Relaxed point defects in Zn2TeSe (R3m)

Each is one defect in a periodic cell, named by the atoms that it adds and removes. Nearby atoms may have rearranged, and its site needn't be the most stable one. Unless it was free, the lattice is the bulk crystal's, which may come from another functional.

One interstitial H atom (HSe12Te12Zn24, charge +1), loosely relaxed in r2SCAN+rVV10:
49
Lattice="-8.3009 2.3963 -6.7714 -2.0752 -8.387 -6.7714 -10.3762 1.1981 6.7714" pbc="T T T"
Te -10.578 -5.849 -10.973
Zn -10.295 -3.464 -9.8
Se -4.219 -7.148 -7.506
Se -14.554 -3.577 -7.451
Se -8.333 0.031 -7.452
Se -10.39 -3.571 -7.405
Se -6.234 -3.556 -7.436
Zn -16.641 -4.781 -6.787
Zn -4.154 -4.764 -6.758
Zn -12.493 -4.778 -6.72
Zn -8.3 -4.741 -6.699
Zn -14.552 -1.191 -6.717
Zn -10.412 -1.163 -6.714
Te -12.465 -4.751 -4.097
Te -8.303 -4.751 -4.077
Te -4.131 -4.841 -4.109
Te -16.624 -4.707 -4.136
Te -14.523 -1.17 -4.094
Te -10.367 -1.163 -4.085
Te -6.214 -1.234 -4.105
Te -18.649 -1.144 -4.095
Te -12.514 2.431 -4.09
H -7.413 1.181 -4.015
Zn -14.557 -5.949 -3.176
Zn -6.249 -5.969 -3.112
Zn -10.395 -5.949 -3.142
Zn -12.454 -2.361 -3.126
Zn -8.321 -2.371 -3.089
Zn -4.121 -2.439 -3.116
Zn -16.59 -2.334 -3.095
Zn -14.588 1.22 -3.133
Zn -10.497 1.203 -3.098
Zn -5.879 1.043 -2.954
Se -10.406 -5.958 -0.701
Se -12.463 -2.374 -0.688
Se -8.321 -2.382 -0.664
Se -4.178 -2.381 -0.682
Se -14.544 1.218 -0.692
Se -10.405 1.223 -0.677
Se -6.265 1.231 -0.628
Zn -12.51 -7.138 -0.123
Zn -10.406 -3.576 0.038
Zn -12.477 0.008 0.047
Zn -8.358 -0.001 0.05
Zn -16.619 0.051 0.007
Zn -4.172 0.004 0.061
Te -12.477 0.027 2.674
Te -8.333 0.048 2.673
Zn -10.397 -1.146 3.647

One interstitial H atom (HSe12Te12Zn24, charge -1), loosely relaxed in r2SCAN+rVV10:
49
Lattice="-8.3009 2.3963 -6.7714 -2.0752 -8.387 -6.7714 -10.3762 1.1981 6.7714" pbc="T T T"
Te -10.377 -6.02 -10.916
Zn -10.357 -3.626 -9.946
Se -6.229 -3.627 -7.561
Se -4.132 -7.195 -7.511
Se -10.397 -3.607 -7.505
Se -8.275 -0.017 -7.513
Se -14.56 -3.818 -7.345
Zn -8.318 -4.823 -6.826
Zn -6.223 -1.253 -6.79
Zn -10.361 -1.188 -6.78
Zn -16.642 -4.942 -6.733
Zn -12.444 -4.878 -6.734
Te -14.506 -1.16 -4.354
Te -8.361 -4.775 -4.194
Te -4.053 -4.762 -4.201
Te -10.395 -1.149 -4.162
Te -16.632 -4.808 -4.104
Te -12.421 -4.79 -4.104
Te -18.669 -1.211 -4.147
Te -6.216 -1.238 -4.147
Te -12.459 2.652 -4.052
Zn -16.516 -2.349 -3.255
Zn -12.506 -2.342 -3.254
Zn -14.431 1.178 -3.264
Zn -14.525 -5.973 -3.18
Zn -10.368 -6.028 -3.15
Zn -8.355 -2.388 -3.168
Zn -4.097 -2.378 -3.159
Zn -6.247 1.147 -3.16
Zn -10.469 1.259 -3.228
Zn -6.207 -5.444 -2.905
H -6.18 -3.799 -2.184
Se -12.483 -2.391 -0.795
Se -14.543 1.114 -0.789
Se -10.37 1.17 -0.766
Se -10.356 -6.021 -0.71
Se -8.421 -2.383 -0.728
Se -4.041 -2.305 -0.717
Se -6.235 1.16 -0.724
Zn -6.22 -3.643 -0.527
Zn -14.528 -3.608 -0.051
Zn -10.45 -3.602 -0.011
Zn -12.45 -0.009 -0.028
Zn -8.333 -0.019 -0.003
Zn -18.666 3.583 -0.008
Zn -4.122 0.028 0.118
Te -12.411 0.03 2.602
Te -8.279 -0.023 2.63
Zn -10.36 -1.212 3.584

One interstitial H atom (HSe25Te25Zn50, atomic moments summing to 0.6 μB), relaxed in r2SCAN+rVV10:
101
Lattice="-10.3762 -5.9907 6.7714 0 11.9814 6.7714 -10.3762 5.9907 -6.7714" pbc="T T T"
Te -10.376 6 -4.127
Zn -12.467 4.823 -3.167
Zn -8.304 4.796 -3.151
Zn -10.377 8.391 -3.157
Se -18.671 1.211 -0.743
Se -14.542 1.208 -0.741
Se -10.384 1.203 -0.717
Se -6.227 1.221 -0.695
Se -2.073 1.212 -0.717
Se -16.605 4.786 -0.743
Se -12.454 4.793 -0.724
Se -8.304 4.793 -0.714
Se -4.152 4.796 -0.715
Se -14.518 8.359 -0.72
Se -10.377 8.39 -0.716
Se -6.231 8.396 -0.716
Se -12.466 11.985 -0.71
Se -8.307 11.985 -0.715
Se -10.378 15.578 -0.701
Zn -20.746 0.013 0.011
Zn -16.607 0.01 0.013
Zn -12.467 0.011 0.007
Zn -8.305 0.019 0.028
Zn -4.15 0.028 0.028
Zn -18.677 3.598 0.009
Zn -14.533 3.596 0.008
Zn -10.382 3.597 0.012
Zn -2.074 3.603 0.016
Zn -16.606 7.176 0.012
Zn -12.445 7.177 0.016
Zn -8.301 7.186 0.005
Zn -4.16 7.189 -0.003
Zn -10.383 10.789 0.011
Zn -6.23 10.792 0.031
Zn -12.448 14.384 0.032
Zn -8.302 14.38 0.024
Zn -6.227 3.614 0.062
Zn -14.474 10.708 0.058
Te -16.607 0.004 2.647
Te -12.46 0.009 2.639
Te -8.288 0.042 2.65
Te -18.683 3.603 2.64
Te -14.531 3.603 2.638
Te -10.379 3.595 2.643
Te -2.078 3.601 2.649
Te -16.606 7.193 2.642
Te -12.454 7.195 2.649
Te -8.339 7.215 2.638
Te -4.117 7.225 2.633
Te -10.404 10.814 2.637
Te -4.17 0.04 2.652
Te -6.228 3.746 2.695
Te -14.52 10.787 2.678
Te -6.233 10.785 2.665
Te -12.472 14.401 2.653
Te -8.302 14.382 2.656
Zn -14.528 -1.194 3.619
Zn -10.367 -1.165 3.601
Zn -6.229 -1.227 3.581
Zn -16.606 2.403 3.61
Zn -12.457 2.401 3.609
Zn -8.264 2.449 3.607
Zn -4.192 2.447 3.608
Zn -18.678 5.996 3.616
Zn -14.53 5.995 3.615
Zn -10.385 5.983 3.619
Zn -2.071 5.987 3.628
Zn -16.603 9.585 3.622
Zn -12.448 9.584 3.636
Zn -8.342 9.613 3.609
Zn -4.12 9.627 3.611
Zn -14.578 13.215 3.583
Zn -10.394 13.205 3.617
Zn -6.227 13.183 3.636
Zn -6.226 6.207 3.755
H -6.154 7.905 4.688
Se -10.381 -1.198 6.045
Se -8.335 9.618 6.045
Se -4.109 9.622 6.046
Se -12.458 2.401 6.052
Se -8.318 2.368 6.051
Se -14.532 5.994 6.055
Se -10.376 5.994 6.056
Se -16.606 9.588 6.06
Se -12.456 9.586 6.068
Se -6.238 5.826 6.181
Zn -6.224 8.343 6.551
Zn -10.389 1.186 6.784
Zn -8.377 4.72 6.837
Zn -12.455 4.799 6.782
Zn -14.533 8.389 6.793
Zn -10.381 8.394 6.792
Te -6.228 8.405 9.282
Te -10.382 1.205 9.419
Te -12.43 4.829 9.409
Te -14.533 8.391 9.425
Te -10.362 8.416 9.415
Te -8.316 4.797 9.452
Zn -10.386 3.594 10.41
Zn -12.437 7.222 10.388
Zn -8.258 7.228 10.35
